Relaxed structures from a DFT study of SF6 adsorbed on bare Ti(0001)

They can include metastable forms and reference structures, such as a clean host or a free molecule. Learned potentials proposed many of the starting structures, and made any amorphous part.

A slab (F6STi64, net moment 0.6 μB), relaxed in r2SCAN+rVV10 with the first 32 atoms held:
71
Lattice="11.7103 0 0 -5.8552 10.1414 0 0 0 28" pbc="T T F"
Ti 0 1.69 5
Ti 2.928 1.69 5
Ti 5.855 1.69 5
Ti 8.783 1.69 5
Ti -1.464 4.226 5
Ti 1.464 4.226 5
Ti 4.391 4.226 5
Ti 7.319 4.226 5
Ti -2.928 6.761 5
Ti 0 6.761 5
Ti 2.928 6.761 5
Ti 5.855 6.761 5
Ti -4.391 9.296 5
Ti -1.464 9.296 5
Ti 1.464 9.296 5
Ti 4.391 9.296 5
Ti 1.464 0.845 7.313
Ti 4.391 0.845 7.313
Ti 7.319 0.845 7.313
Ti 10.246 0.845 7.313
Ti 0 3.381 7.313
Ti 2.928 3.381 7.313
Ti 5.855 3.381 7.313
Ti 8.783 3.381 7.313
Ti -1.464 5.916 7.313
Ti 1.464 5.916 7.313
Ti 4.391 5.916 7.313
Ti 7.319 5.916 7.313
Ti -2.928 8.451 7.313
Ti 0 8.451 7.313
Ti 2.928 8.451 7.313
Ti 5.855 8.451 7.313
Ti 0.004 1.688 9.775
Ti 2.931 1.688 9.774
Ti 5.857 1.688 9.774
Ti 8.786 1.69 9.775
Ti -1.461 4.223 9.775
Ti 1.466 4.224 9.773
Ti 4.395 4.225 9.773
Ti 7.324 4.223 9.775
Ti -2.925 6.761 9.775
Ti 0.003 6.758 9.773
Ti 2.932 6.76 9.773
Ti 5.858 6.757 9.773
Ti -4.386 9.295 9.773
Ti -1.461 9.295 9.774
Ti 1.469 9.294 9.773
Ti 4.393 9.295 9.773
Ti 1.465 0.845 11.976
Ti 4.392 0.845 11.976
Ti 7.319 0.845 11.974
Ti 10.247 0.845 11.975
Ti 0.001 3.38 11.975
Ti 2.928 3.38 11.971
Ti 5.855 3.38 11.974
Ti 8.783 3.38 11.978
Ti -1.463 5.916 11.975
Ti 1.465 5.916 11.97
Ti 4.392 5.916 11.974
Ti 7.32 5.916 11.975
Ti -2.927 8.452 11.976
Ti 0 8.451 11.971
Ti 2.929 8.451 11.973
Ti 5.857 8.452 11.968
F 4.114 6.135 15.284
F 3.026 8.087 15.276
F 1.885 6.172 15.407
S 3.058 6.83 16.238
F 4.23 7.488 17.054
F 3.09 5.576 17.186
F 2.004 7.523 17.177

A slab (F6STi64, net moment 8.6 μB), relaxed in r2SCAN+rVV10 with the first 32 atoms held:
71
Lattice="11.7103 0 0 -5.8552 10.1414 0 0 0 28" pbc="T T F"
Ti 0 1.69 5
Ti 2.928 1.69 5
Ti 5.855 1.69 5
Ti 8.783 1.69 5
Ti -1.464 4.226 5
Ti 1.464 4.226 5
Ti 4.391 4.226 5
Ti 7.319 4.226 5
Ti -2.928 6.761 5
Ti 0 6.761 5
Ti 2.928 6.761 5
Ti 5.855 6.761 5
Ti -4.391 9.296 5
Ti -1.464 9.296 5
Ti 1.464 9.296 5
Ti 4.391 9.296 5
Ti 1.464 0.845 7.313
Ti 4.391 0.845 7.313
Ti 7.319 0.845 7.313
Ti 10.246 0.845 7.313
Ti 0 3.381 7.313
Ti 2.928 3.381 7.313
Ti 5.855 3.381 7.313
Ti 8.783 3.381 7.313
Ti -1.464 5.916 7.313
Ti 1.464 5.916 7.313
Ti 4.391 5.916 7.313
Ti 7.319 5.916 7.313
Ti -2.928 8.451 7.313
Ti 0 8.451 7.313
Ti 2.928 8.451 7.313
Ti 5.855 8.451 7.313
Ti 5.834 1.663 9.701
Ti -1.481 4.236 9.671
Ti 7.334 4.192 9.651
Ti -2.891 6.765 9.651
Ti -1.451 9.329 9.701
Ti 1.485 9.284 9.738
Ti 8.801 1.65 9.754
Ti -0.02 1.697 9.758
Ti 2.943 1.682 9.76
Ti 1.448 4.24 9.759
Ti 4.4 4.317 9.822
Ti 2.951 6.673 9.846
Ti 0.044 6.766 9.754
Ti -4.466 9.244 9.821
Ti 4.479 9.32 9.846
Ti 5.784 6.803 9.864
Ti 5.906 3.336 11.827
Ti 8.794 3.41 11.848
Ti -1.484 5.891 11.848
Ti 7.377 5.882 11.836
Ti -2.864 8.43 11.826
Ti 4.388 0.847 11.937
Ti 7.291 0.864 11.909
Ti -0.063 3.417 11.87
Ti -0.031 8.466 11.909
Ti 1.441 0.86 11.952
Ti 10.237 0.858 12.014
Ti 2.904 3.393 11.953
Ti 1.448 5.918 12.014
Ti 2.917 8.458 12.046
Ti 4.456 5.923 12.409
Ti 5.882 8.393 12.411
F 8.654 0.138 13.183
F 1.28 7.649 13.183
F 0.036 0.146 13.256
F 2.82 4.968 13.256
F 6.361 6.468 13.373
S 4.123 7.763 13.861
F 3.418 8.181 15.439

A slab (F6STi64, net moment 9.6 μB), relaxed in r2SCAN+rVV10 with the first 32 atoms held:
71
Lattice="11.7103 0 0 -5.8552 10.1414 0 0 0 28" pbc="T T F"
Ti 0 1.69 5
Ti 2.928 1.69 5
Ti 5.855 1.69 5
Ti 8.783 1.69 5
Ti -1.464 4.226 5
Ti 1.464 4.226 5
Ti 4.391 4.226 5
Ti 7.319 4.226 5
Ti -2.928 6.761 5
Ti 0 6.761 5
Ti 2.928 6.761 5
Ti 5.855 6.761 5
Ti -4.391 9.296 5
Ti -1.464 9.296 5
Ti 1.464 9.296 5
Ti 4.391 9.296 5
Ti 1.464 0.845 7.313
Ti 4.391 0.845 7.313
Ti 7.319 0.845 7.313
Ti 10.246 0.845 7.313
Ti 0 3.381 7.313
Ti 2.928 3.381 7.313
Ti 5.855 3.381 7.313
Ti 8.783 3.381 7.313
Ti -1.464 5.916 7.313
Ti 1.464 5.916 7.313
Ti 4.391 5.916 7.313
Ti 7.319 5.916 7.313
Ti -2.928 8.451 7.313
Ti 0 8.451 7.313
Ti 2.928 8.451 7.313
Ti 5.855 8.451 7.313
Ti 8.868 1.667 9.729
Ti 5.883 1.761 9.712
Ti -1.399 4.167 9.729
Ti -2.974 6.705 9.712
Ti 2.921 6.767 9.685
Ti -1.464 9.298 9.681
Ti 0.032 1.674 9.8
Ti 2.928 1.715 9.772
Ti 1.473 4.241 9.758
Ti 4.414 4.191 9.767
Ti 7.358 4.206 9.771
Ti 5.898 6.762 9.767
Ti -0.024 6.857 9.759
Ti -4.41 9.287 9.772
Ti 1.369 9.271 9.759
Ti 4.384 9.284 9.757
Ti 7.375 0.865 11.808
Ti -1.451 5.861 11.809
Ti 1.452 5.961 11.88
Ti 4.325 5.957 11.853
Ti 2.885 8.442 11.879
Ti 1.54 0.804 11.969
Ti 10.271 0.805 11.99
Ti 4.524 0.947 11.967
Ti 0.049 3.383 11.99
Ti 2.93 3.415 11.991
Ti 5.885 3.441 11.992
Ti 8.835 3.353 11.966
Ti 7.283 5.864 11.993
Ti -2.947 8.29 11.967
Ti 5.829 8.436 11.991
Ti -0.017 8.463 12.169
F 0.082 0.013 13.199
F -1.387 2.494 13.191
F 1.495 2.462 13.199
F 4.416 2.593 13.187
F 7.284 7.56 13.188
S -1.727 9.451 13.534
F -1.944 9.576 15.276

A slab (F6STi64, net moment 10.3 μB), relaxed in rev-vdW-DF2 with the first 32 atoms held:
71
Lattice="11.6682 0 0 -5.8341 10.1049 0 0 0 27.8992" pbc="T T F"
Ti 0 1.684 4.982
Ti 2.917 1.684 4.982
Ti 5.834 1.684 4.982
Ti 8.751 1.684 4.982
Ti -1.459 4.211 4.982
Ti 1.459 4.211 4.982
Ti 4.375 4.211 4.982
Ti 7.293 4.211 4.982
Ti -2.917 6.737 4.982
Ti 0 6.737 4.982
Ti 2.917 6.737 4.982
Ti 5.834 6.737 4.982
Ti -4.375 9.262 4.982
Ti -1.459 9.262 4.982
Ti 1.459 9.262 4.982
Ti 4.375 9.262 4.982
Ti 1.459 0.842 7.287
Ti 4.375 0.842 7.287
Ti 7.293 0.842 7.287
Ti 10.209 0.842 7.287
Ti 0 3.369 7.287
Ti 2.918 3.369 7.287
Ti 5.834 3.369 7.287
Ti 8.751 3.369 7.287
Ti -1.459 5.895 7.287
Ti 1.459 5.895 7.287
Ti 4.375 5.895 7.287
Ti 7.293 5.895 7.287
Ti -2.917 8.421 7.287
Ti 0 8.421 7.287
Ti 2.918 8.421 7.287
Ti 5.834 8.421 7.287
Ti 8.742 1.76 9.646
Ti -1.529 4.181 9.646
Ti 7.342 4.182 9.642
Ti 0.07 1.643 9.652
Ti 5.751 1.639 9.652
Ti 2.916 1.68 9.676
Ti 1.439 4.286 9.67
Ti 4.374 4.294 9.676
Ti 0.058 6.692 9.673
Ti 5.761 6.697 9.676
Ti -2.918 6.831 9.652
Ti 1.526 9.235 9.673
Ti 4.3 9.243 9.67
Ti -4.372 9.266 9.676
Ti -1.482 9.276 9.678
Ti 2.915 6.738 9.762
Ti 7.321 0.853 11.748
Ti 10.185 0.86 11.746
Ti -0.027 3.38 11.745
Ti 5.862 3.374 11.744
Ti -1.454 5.864 11.748
Ti 7.301 5.868 11.743
Ti 2.919 3.424 11.757
Ti 0.051 8.391 11.751
Ti 5.786 8.392 11.757
Ti 1.485 0.827 11.861
Ti 4.364 0.83 11.876
Ti 8.749 3.369 11.934
Ti -2.912 8.437 11.876
Ti 1.444 5.869 12.232
Ti 4.418 5.87 12.243
Ti 2.931 8.447 12.232
F 1.289 5.792 14.11
F 4.553 5.793 14.124
F 2.921 8.619 14.11
S 2.921 6.735 15.491
F 2.922 5.392 16.333
F 1.759 7.405 16.335
F 4.083 7.406 16.332

A slab (F6STi64, net moment 3.2 μB), relaxed in vdW-DF2 with the first 32 atoms held:
71
Lattice="11.8977 0 0 -5.9488 10.3037 0 0 0 28.448" pbc="T T F"
Ti 0 1.717 5.08
Ti 2.975 1.717 5.08
Ti 5.949 1.717 5.08
Ti 8.924 1.717 5.08
Ti -1.487 4.294 5.08
Ti 1.487 4.294 5.08
Ti 4.461 4.294 5.08
Ti 7.436 4.294 5.08
Ti -2.975 6.869 5.08
Ti 0 6.869 5.08
Ti 2.975 6.869 5.08
Ti 5.949 6.869 5.08
Ti -4.461 9.445 5.08
Ti -1.487 9.445 5.08
Ti 1.487 9.445 5.08
Ti 4.461 9.445 5.08
Ti 1.487 0.859 7.43
Ti 4.461 0.859 7.43
Ti 7.436 0.859 7.43
Ti 10.41 0.859 7.43
Ti 0 3.435 7.43
Ti 2.975 3.435 7.43
Ti 5.949 3.435 7.43
Ti 8.924 3.435 7.43
Ti -1.487 6.011 7.43
Ti 1.487 6.011 7.43
Ti 4.461 6.011 7.43
Ti 7.436 6.011 7.43
Ti -2.975 8.586 7.43
Ti 0 8.586 7.43
Ti 2.975 8.586 7.43
Ti 5.949 8.586 7.43
Ti 0.062 1.679 9.845
Ti 5.876 1.679 9.844
Ti 8.917 1.784 9.833
Ti -1.549 4.267 9.833
Ti 7.479 4.267 9.831
Ti -2.974 6.951 9.844
Ti 2.972 1.711 9.856
Ti 1.471 4.364 9.86
Ti 4.464 4.369 9.865
Ti 0.056 6.826 9.862
Ti 5.884 6.83 9.864
Ti -4.456 9.448 9.856
Ti 1.551 9.418 9.862
Ti 4.391 9.425 9.859
Ti -1.507 9.457 9.858
Ti 2.974 6.869 10
Ti 7.463 0.872 11.987
Ti 10.387 0.877 11.988
Ti -0.027 3.443 11.986
Ti 5.978 3.439 11.988
Ti 2.976 3.484 11.983
Ti -1.483 5.98 11.99
Ti 7.449 5.984 11.985
Ti 0.047 8.557 11.979
Ti 5.905 8.561 11.982
Ti 1.516 0.841 12.086
Ti 4.445 0.845 12.097
Ti 8.922 3.435 12.142
Ti -2.97 8.607 12.098
Ti 1.439 5.964 12.46
Ti 4.534 5.972 12.464
Ti 2.986 8.651 12.458
F 1.345 5.921 14.374
F 4.621 5.926 14.378
F 2.97 8.756 14.371
S 2.979 6.868 15.873
F 2.968 5.499 16.74
F 4.172 7.545 16.737
F 1.797 7.564 16.738

A slab (F6STi64, net moment 9.9 μB), relaxed in rev-vdW-DF2 with the first 32 atoms held:
71
Lattice="11.6682 0 0 -5.8341 10.1049 0 0 0 27.8992" pbc="T T F"
Ti 0 1.684 4.982
Ti 2.917 1.684 4.982
Ti 5.834 1.684 4.982
Ti 8.751 1.684 4.982
Ti -1.459 4.211 4.982
Ti 1.459 4.211 4.982
Ti 4.375 4.211 4.982
Ti 7.293 4.211 4.982
Ti -2.917 6.737 4.982
Ti 0 6.737 4.982
Ti 2.917 6.737 4.982
Ti 5.834 6.737 4.982
Ti -4.375 9.262 4.982
Ti -1.459 9.262 4.982
Ti 1.459 9.262 4.982
Ti 4.375 9.262 4.982
Ti 1.459 0.842 7.287
Ti 4.375 0.842 7.287
Ti 7.293 0.842 7.287
Ti 10.209 0.842 7.287
Ti 0 3.369 7.287
Ti 2.918 3.369 7.287
Ti 5.834 3.369 7.287
Ti 8.751 3.369 7.287
Ti -1.459 5.895 7.287
Ti 1.459 5.895 7.287
Ti 4.375 5.895 7.287
Ti 7.293 5.895 7.287
Ti -2.917 8.421 7.287
Ti 0 8.421 7.287
Ti 2.918 8.421 7.287
Ti 5.834 8.421 7.287
Ti 8.759 1.733 9.647
Ti -1.498 4.179 9.647
Ti 0.024 6.711 9.599
Ti 2.905 6.743 9.62
Ti 1.493 9.254 9.598
Ti 2.963 1.718 9.696
Ti 5.815 1.669 9.711
Ti 1.473 4.2 9.672
Ti 4.37 4.169 9.67
Ti 7.282 4.216 9.666
Ti -2.914 6.761 9.711
Ti 5.867 6.761 9.67
Ti -4.383 9.206 9.696
Ti -1.495 9.284 9.671
Ti 4.391 9.255 9.672
Ti -0.008 1.689 9.76
Ti 7.303 0.774 11.745
Ti -1.395 5.919 11.746
Ti 4.352 5.908 11.738
Ti 1.514 0.81 11.847
Ti 1.471 5.927 11.802
Ti 0.039 8.398 11.826
Ti 2.895 8.394 11.802
Ti 10.136 0.807 11.891
Ti -0.007 3.449 11.891
Ti 2.89 3.416 11.909
Ti 5.83 3.419 11.893
Ti 8.728 3.381 11.868
Ti 7.247 5.872 11.892
Ti 5.778 8.419 11.909
Ti 4.373 0.865 12.061
Ti -2.939 8.412 12.061
F 0.023 0.057 13.093
F -1.445 2.518 13.084
F 1.421 2.478 13.093
F 4.373 2.582 13.159
F 7.243 7.553 13.159
S -1.314 9.179 13.559
F -1.098 9.054 15.338

A slab (F6STi64, net moment 3.5 μB), relaxed in vdW-DF2 with the first 32 atoms held:
71
Lattice="11.8977 0 0 -5.9488 10.3037 0 0 0 28.448" pbc="T T F"
Ti 0 1.717 5.08
Ti 2.975 1.717 5.08
Ti 5.949 1.717 5.08
Ti 8.924 1.717 5.08
Ti -1.487 4.294 5.08
Ti 1.487 4.294 5.08
Ti 4.461 4.294 5.08
Ti 7.436 4.294 5.08
Ti -2.975 6.869 5.08
Ti 0 6.869 5.08
Ti 2.975 6.869 5.08
Ti 5.949 6.869 5.08
Ti -4.461 9.445 5.08
Ti -1.487 9.445 5.08
Ti 1.487 9.445 5.08
Ti 4.461 9.445 5.08
Ti 1.487 0.859 7.43
Ti 4.461 0.859 7.43
Ti 7.436 0.859 7.43
Ti 10.41 0.859 7.43
Ti 0 3.435 7.43
Ti 2.975 3.435 7.43
Ti 5.949 3.435 7.43
Ti 8.924 3.435 7.43
Ti -1.487 6.011 7.43
Ti 1.487 6.011 7.43
Ti 4.461 6.011 7.43
Ti 7.436 6.011 7.43
Ti -2.975 8.586 7.43
Ti 0 8.586 7.43
Ti 2.975 8.586 7.43
Ti 5.949 8.586 7.43
Ti 8.939 1.764 9.836
Ti -1.519 4.256 9.836
Ti 7.433 4.295 9.848
Ti 0.019 6.869 9.791
Ti 2.964 6.875 9.81
Ti 1.497 9.429 9.791
Ti 3.02 1.75 9.892
Ti 5.916 1.711 9.897
Ti 1.485 4.288 9.86
Ti 4.456 4.266 9.858
Ti -2.986 6.901 9.897
Ti 5.969 6.888 9.858
Ti -4.467 9.39 9.892
Ti 4.465 9.449 9.86
Ti -1.525 9.467 9.87
Ti -0.004 1.72 9.953
Ti 7.449 0.801 11.961
Ti -1.431 6.028 11.959
Ti 1.49 6.046 12.026
Ti 4.428 6.03 11.981
Ti 2.945 8.566 12.026
Ti 1.558 0.818 12.09
Ti 10.33 0.821 12.132
Ti -0.007 3.524 12.133
Ti 2.946 3.494 12.131
Ti 5.952 3.495 12.117
Ti 8.892 3.452 12.1
Ti 7.386 5.978 12.117
Ti 0.033 8.567 12.102
Ti 5.883 8.581 12.132
Ti 4.468 0.875 12.323
Ti -2.985 8.573 12.324
F 0.022 0.048 13.344
F 1.457 2.533 13.344
F -1.484 2.574 13.339
F 4.468 2.647 13.403
F 7.378 7.687 13.404
S -1.348 9.365 13.866
F -0.99 9.159 15.752
